Relaxed structures from a DFT study of these cases:
- Mo in place of one Si atom in the top plane of the Ru/Si-terminated CsCl-type RuSi(110) surface
- Mo in place of one Si atom 2.1 Å below the Ru/Si-terminated CsCl-type RuSi(110) surface
- Mo in place of one Si atom 4.2 Å below the Ru/Si-terminated CsCl-type RuSi(110) surface

They can include metastable forms, forms that only their symmetry keeps from distorting, and reference structures, such as a clean host or a free molecule. Many lattices were held, and may come from another functional. Learned potentials proposed many of the starting structures, and made any amorphous part.

A slab (1 Mo, 36 Ru and 35 Si atoms), relaxed in rev-vdW-DF2 with the first 24 atoms held:
72
Lattice="8.7915 0 0 -2.9305 8.2887 0 0 0 23.9" pbc="T T F"
Ru 4.396 0 5.5
Si 1.954 0.691 5.5
Ru -0.488 1.381 5.5
Si 5.861 2.072 5.5
Ru 3.419 2.763 5.5
Si 0.977 3.454 5.5
Ru -1.465 4.144 5.5
Si 4.884 4.835 5.5
Ru 2.442 5.526 5.5
Si 0 6.216 5.5
Ru -2.442 6.907 5.5
Si 3.907 7.598 5.5
Si 0 0 7.572
Ru 6.349 0.691 7.572
Si 3.907 1.381 7.572
Ru 1.465 2.072 7.572
Si -0.977 2.763 7.572
Ru 5.373 3.454 7.572
Si 2.93 4.144 7.572
Ru 0.488 4.835 7.572
Si -1.954 5.526 7.572
Ru 4.396 6.216 7.572
Si 1.954 6.907 7.572
Ru -0.489 7.598 7.572
Ru 4.395 0 9.641
Si 1.952 0.689 9.647
Ru -0.48 1.384 9.631
Si 5.862 2.068 9.641
Ru 3.403 2.756 9.633
Si 0.98 3.452 9.641
Ru -1.465 4.144 9.617
Si 4.881 4.837 9.641
Ru 2.458 5.533 9.633
Si -0.001 6.221 9.641
Ru 6.341 6.905 9.631
Si 3.909 7.599 9.647
Ru 6.376 0.697 11.703
Si 3.908 1.38 11.727
Ru 1.453 2.068 11.731
Si 7.808 2.779 11.701
Ru 5.357 3.449 11.671
Si 2.931 4.144 11.72
Ru 0.505 4.839 11.672
Si -1.945 5.508 11.702
Ru 4.409 6.22 11.731
Si 1.954 6.907 11.727
Ru -0.515 7.59 11.704
Si -2.93 8.288 11.737
Ru 3.445 2.773 13.734
Ru -1.464 4.142 13.661
Ru 2.418 5.512 13.735
Ru 1.466 8.287 13.697
Ru 8.294 1.369 13.783
Si 5.855 2.083 13.825
Si 0.964 3.476 13.818
Si 4.898 4.811 13.818
Si 0.007 6.203 13.825
Ru -2.431 6.916 13.785
Si 1.972 0.698 13.857
Si 3.891 7.588 13.857
Ru 6.268 0.673 15.777
Ru 1.504 2.134 15.766
Ru 5.456 3.476 15.761
Ru 0.406 4.81 15.761
Ru 4.359 6.153 15.766
Ru -0.406 7.614 15.777
Si 3.888 1.475 15.949
Si 1.974 6.813 15.949
Mo 0.001 -0.001 15.988
Si 7.839 2.636 16.042
Si 2.931 4.144 15.994
Si -1.977 5.652 16.043

A slab (1 Mo, 36 Ru and 35 Si atoms), relaxed in rev-vdW-DF2 with the first 24 atoms held:
72
Lattice="8.7915 0 0 -2.9305 8.2887 0 0 0 23.9" pbc="T T F"
Ru 4.396 0 5.5
Si 1.954 0.691 5.5
Ru -0.488 1.381 5.5
Si 5.861 2.072 5.5
Ru 3.419 2.763 5.5
Si 0.977 3.454 5.5
Ru -1.465 4.144 5.5
Si 4.884 4.835 5.5
Ru 2.442 5.526 5.5
Si 0 6.216 5.5
Ru -2.442 6.907 5.5
Si 3.907 7.598 5.5
Si 0 0 7.572
Ru 6.349 0.691 7.572
Si 3.907 1.381 7.572
Ru 1.465 2.072 7.572
Si -0.977 2.763 7.572
Ru 5.373 3.454 7.572
Si 2.93 4.144 7.572
Ru 0.488 4.835 7.572
Si -1.954 5.526 7.572
Ru 4.396 6.216 7.572
Si 1.954 6.907 7.572
Ru -0.489 7.598 7.572
Ru 4.395 -0.001 9.635
Si 1.954 0.691 9.639
Ru -0.487 1.382 9.635
Si 5.857 2.066 9.642
Ru 3.414 2.761 9.634
Si 0.976 3.458 9.631
Ru 7.322 4.142 9.632
Si 4.884 4.835 9.634
Ru 2.446 5.528 9.632
Si 0.002 6.212 9.631
Ru -2.437 6.909 9.633
Si 3.912 7.604 9.642
Ru 6.35 0.691 11.709
Ru 1.457 2.088 11.685
Si 7.804 2.768 11.72
Ru 5.362 3.449 11.696
Si 2.932 4.158 11.717
Ru 0.488 4.835 11.698
Si 6.837 5.512 11.717
Ru 4.407 6.221 11.696
Si 1.965 6.902 11.719
Ru -0.48 7.582 11.685
Si 0.03 0.014 11.752
Si 3.878 1.368 11.753
Ru 8.262 1.396 13.75
Ru 3.431 2.799 13.743
Ru 7.314 4.137 13.736
Ru 2.454 5.533 13.735
Ru 6.338 6.871 13.742
Ru 1.508 8.275 13.75
Si 5.839 2.091 13.839
Si 0.973 3.452 13.817
Si 4.884 4.835 13.841
Si 0.004 6.218 13.817
Si 3.93 7.579 13.839
Mo 1.954 0.691 13.979
Ru 6.351 0.69 15.764
Ru 5.337 3.45 15.778
Ru 0.488 4.836 15.751
Ru 4.432 6.219 15.777
Ru 1.43 2.148 15.865
Ru -0.452 7.522 15.865
Si 0.012 0.007 15.955
Si 3.897 1.374 15.955
Si 7.762 2.806 15.994
Si 2.928 4.208 16.007
Si 6.84 5.463 16.007
Si 2.007 6.865 15.995

A slab (1 Mo, 36 Ru and 35 Si atoms), relaxed in rev-vdW-DF2 with the first 24 atoms held:
72
Lattice="8.7915 0 0 -2.9305 8.2887 0 0 0 23.9" pbc="T T F"
Ru 4.396 0 5.5
Si 1.954 0.691 5.5
Ru -0.488 1.381 5.5
Si 5.861 2.072 5.5
Ru 3.419 2.763 5.5
Si 0.977 3.454 5.5
Ru -1.465 4.144 5.5
Si 4.884 4.835 5.5
Ru 2.442 5.526 5.5
Si 0 6.216 5.5
Ru -2.442 6.907 5.5
Si 3.907 7.598 5.5
Si 0 0 7.572
Ru 6.349 0.691 7.572
Si 3.907 1.381 7.572
Ru 1.465 2.072 7.572
Si -0.977 2.763 7.572
Ru 5.373 3.454 7.572
Si 2.93 4.144 7.572
Ru 0.488 4.835 7.572
Si -1.954 5.526 7.572
Ru 4.396 6.216 7.572
Si 1.954 6.907 7.572
Ru -0.489 7.598 7.572
Ru 4.395 0 9.641
Si 1.954 0.676 9.64
Ru -0.488 1.381 9.636
Si 5.871 2.064 9.641
Ru 3.424 2.745 9.62
Ru -1.466 4.145 9.645
Ru 2.437 5.545 9.621
Si -0.011 6.225 9.641
Ru -2.443 6.909 9.637
Si 3.907 7.613 9.64
Si 0.993 3.463 9.657
Si 4.868 4.827 9.657
Si 0 0 11.747
Ru 6.345 0.691 11.716
Si 3.908 1.382 11.74
Ru 1.44 2.038 11.699
Si -0.965 2.747 11.744
Ru 5.411 3.443 11.707
Ru 0.448 4.845 11.706
Si 6.825 5.542 11.745
Ru 4.42 6.251 11.7
Si 1.952 6.908 11.74
Ru -0.485 7.598 11.716
Mo 2.93 4.145 11.823
Ru -1.466 4.145 13.741
Ru 4.395 0.002 13.767
Ru -0.476 1.386 13.752
Ru 3.434 2.712 13.804
Ru 2.424 5.579 13.804
Ru 6.336 6.904 13.752
Si 1.949 0.666 13.888
Si 5.883 2.058 13.882
Si 0.971 3.453 13.874
Si 4.888 4.836 13.873
Si -0.023 6.231 13.883
Si 3.911 7.623 13.887
Ru 6.37 0.7 15.819
Ru 1.478 2.075 15.802
Ru 5.367 3.449 15.796
Ru 0.494 4.84 15.797
Ru 4.381 6.213 15.802
Ru -0.51 7.588 15.82
Si 8.791 -0.001 16.014
Si -0.974 2.775 16.006
Si 2.93 4.144 16.033
Si 6.834 5.513 16.006
Si 3.923 1.329 16.051
Si 1.937 6.959 16.052
